Relaxed surfaces of Fe5B2 (C2/c)

Miller indices refer to the conventional cell with roughly a = 11.6 Å, b = 4.5 Å, c = 5.4 Å, beta = 97.0°. A slab's termination, or an adsorbate's site, needn't be the most stable one. Unless it was free, the lattice is the bulk crystal's, which may come from another functional.

A (111) slab with H added as an adsorbate (12 B, 30 Fe and 1 H atoms, net moment 63.8 μB), relaxed in RPBE with the first 22 atoms held:
43
Lattice="6.1813 0 0 -1.0011 6.9526 0 0 0 23.2361" pbc="T T F"
Fe 1.172 0.822 6.046
Fe 3.243 2.617 6.044
Fe 4.011 4.905 6.1
B 4.712 6.733 6.744
B 2.145 4.537 6.861
Fe 2.385 6.659 6.852
B 5.14 3.472 7.022
Fe 0.133 5.223 6.997
Fe 0.991 2.905 7.335
B 2.566 1.485 7.616
Fe 4.972 1.482 7.644
Fe 1.029 0.304 8.343
Fe 3.341 3.346 8.275
Fe 4.101 5.732 8.486
Fe 1.632 5.118 8.975
Fe 5.66 3.616 9.161
Fe 3.33 0.624 9.324
Fe 1.656 2.453 9.926
B 4.149 2.414 9.984
Fe 5.668 0.981 10.185
B 1.58 0.393 10.354
B 3.469 6.241 10.382
Fe -0.62 5.651 10.552
B 0.906 4.218 10.747
Fe 3.39 4.181 10.809
Fe 1.714 6.008 11.404
Fe 5.58 3.013 11.57
Fe 3.415 1.51 11.751
Fe 0.952 0.907 12.253
Fe 4.029 6.333 12.402
Fe 1.701 3.308 12.478
B 2.493 5.145 13.083
Fe 0.065 5.173 13.117
Fe 4.08 3.727 13.357
Fe 4.922 1.417 13.728
B -0.07 3.173 13.712
B 2.895 2.107 13.828
Fe 1.662 6.942 13.86
B -0.7 6.863 14.004
Fe 1.043 1.743 14.628
Fe 1.875 4.048 14.731
Fe 3.811 5.784 14.708
H 2.789 4.974 15.862

A (111) slab with CH3 added as an adsorbate (12 B, 1 C, 30 Fe and 3 H atoms, net moment 63.7 μB), relaxed in RPBE with the first 22 atoms held:
46
Lattice="6.1813 0 0 -1.0011 6.9526 0 0 0 23.2361" pbc="T T F"
Fe 1.172 0.822 6.046
Fe 3.243 2.617 6.044
Fe 4.011 4.905 6.1
B 4.712 6.733 6.744
B 2.145 4.537 6.861
Fe 2.385 6.659 6.852
B 5.14 3.472 7.022
Fe 0.133 5.223 6.997
Fe 0.991 2.905 7.335
B 2.566 1.485 7.616
Fe 4.972 1.482 7.644
Fe 1.029 0.304 8.343
Fe 3.341 3.346 8.275
Fe 4.101 5.732 8.486
Fe 1.632 5.118 8.975
Fe 5.66 3.616 9.161
Fe 3.33 0.624 9.324
Fe 1.656 2.453 9.926
B 4.149 2.414 9.984
Fe 5.668 0.981 10.185
B 1.58 0.393 10.354
B 3.469 6.241 10.382
Fe -0.62 5.651 10.557
B 0.91 4.218 10.745
Fe 3.389 4.18 10.803
Fe 1.717 6.007 11.406
Fe 5.581 3.013 11.568
Fe 3.416 1.507 11.748
Fe 0.949 0.908 12.256
Fe 4.032 6.33 12.404
Fe 1.703 3.312 12.476
Fe 0.067 5.178 13.12
B 2.486 5.151 13.102
Fe 4.083 3.733 13.348
Fe 4.927 1.422 13.719
B -0.067 3.178 13.708
B 2.902 2.109 13.817
Fe 2.659 0 13.853
B -0.714 6.863 14.018
Fe 1.049 1.751 14.623
Fe 1.886 4.046 14.733
Fe 3.779 5.783 14.729
C 2.924 4.868 16.446
H 2.337 3.943 16.716
H 3.927 4.638 16.848
H 2.474 5.689 17.025

A (111) slab (12 B and 30 Fe atoms, net moment 64.2 μB), relaxed in RPBE with the first 22 atoms held:
42
Lattice="6.1813 0 0 -1.0011 6.9526 0 0 0 23.2361" pbc="T T F"
Fe 1.172 0.822 6.046
Fe 3.243 2.617 6.044
Fe 4.011 4.905 6.1
B 4.712 6.733 6.744
B 2.145 4.537 6.861
Fe 2.385 6.659 6.852
B 5.14 3.472 7.022
Fe 0.133 5.223 6.997
Fe 0.991 2.905 7.335
B 2.566 1.485 7.616
Fe 4.972 1.482 7.644
Fe 1.029 0.304 8.343
Fe 3.341 3.346 8.275
Fe 4.101 5.732 8.486
Fe 1.632 5.118 8.975
Fe 5.66 3.616 9.161
Fe 3.33 0.624 9.324
Fe 1.656 2.453 9.926
B 4.149 2.414 9.984
Fe 5.668 0.981 10.185
B 1.58 0.393 10.354
B 3.469 6.241 10.382
Fe -0.619 5.654 10.551
B 0.902 4.22 10.75
Fe 3.392 4.181 10.813
Fe 1.718 6.009 11.411
Fe 5.573 3.016 11.573
Fe 3.414 1.516 11.759
Fe 0.947 0.904 12.253
Fe 4.02 6.331 12.393
Fe 1.707 3.289 12.461
B 2.485 5.146 13.109
Fe 0.077 5.154 13.101
Fe 4.062 3.729 13.397
Fe 4.917 1.411 13.736
B -0.087 3.157 13.705
B 2.902 2.097 13.868
Fe 1.668 6.925 13.885
B -0.67 6.858 13.992
Fe 1.04 1.731 14.64
Fe 1.816 4.027 14.689
Fe 3.876 5.807 14.693
